Relaxed crystal structures

CsAg3S2 (C2/m), relaxed in PBE:
{"group": "C2/m", "cell": {"a": 16.25, "b": 4.373, "c": 9.259, "beta": 113.43}, "sites": [["Cs", "4i", 0.1337, 0, 0.0388], ["Ag", "4i", 0.0624, 0, 0.4064], ["Ag", "4i", 0.3102, 0, 0.5917], ["Ag", "4i", 0.4042, 0, 0.3563], ["S", "4i", 0.1908, 0, 0.691], ["S", "4i", 0.4773, 0, 0.7599]]}

AgCuS (Cmcm), relaxed in PBE:
{"group": "Cmcm", "cell": {"a": 3.965, "b": 6.834, "c": 8.494}, "sites": [["Ag", "4a", 0, 0, 0], ["Cu", "4c", 0, 0.486, 0.25], ["S", "4c", 0, 0.8233, 0.25]]}

AgBS2 (I-42d), relaxed in PBE:
{"group": "I-42d", "cell": {"a": 5.488, "c": 8.692}, "sites": [["Ag", "4a", 0, 0, 0], ["B", "4b", 0, 0, 0.5], ["S", "8d", 0.3392, 0.25, 0.125]]}

Ag2Be3S4 (P-4m2), relaxed in PBE:
{"group": "P-4m2", "cell": {"a": 3.529, "c": 11.28}, "sites": [["Be", "1a", 0, 0, 0], ["Be", "2f", 0.5, 0.5, 0.2129], ["S", "2g", 0, 0.5, 0.1061], ["S", "2g", 0, 0.5, 0.6785], ["Ag", "2g", 0, 0.5, 0.4357]]}

Ag2Be6S7 (I-4m2), relaxed in PBE:
{"group": "I-4m2", "cell": {"a": 3.494, "c": 37.247}, "sites": [["S", "2a", 0, 0, 0], ["Be", "4f", 0, 0.5, 0.0324], ["S", "4e", 0, 0, 0.5648], ["Be", "4f", 0, 0.5, 0.5971], ["S", "4e", 0, 0, 0.1295], ["Be", "4f", 0, 0.5, 0.1621], ["S", "4e", 0, 0, 0.6953], ["Ag", "4e", 0, 0, 0.2302]]}

AgB6S3 (R-3), relaxed in PBE:
{"group": "R-3", "cell": {"a": 8.263, "c": 12.128}, "sites": [["B", "18f", 0.8646, 0.8792, 0.1099], ["B", "18f", 0.9682, 0.7807, 0.0314], ["S", "18f", 0.7248, 0.778, 0.2396], ["Ag", "6c", 0, 0, 0.3855]]}

CsB6S3 (R-3), relaxed in PBE:
{"group": "R-3", "cell": {"a": 8.944, "c": 11.904}, "sites": [["B", "18f", 0.8731, 0.883, 0.1156], ["B", "18f", 0.9746, 0.7982, 0.0346], ["S", "18f", 0.7001, 0.7356, 0.2249], ["Cs", "6c", 0, 0, 0.3695]]}
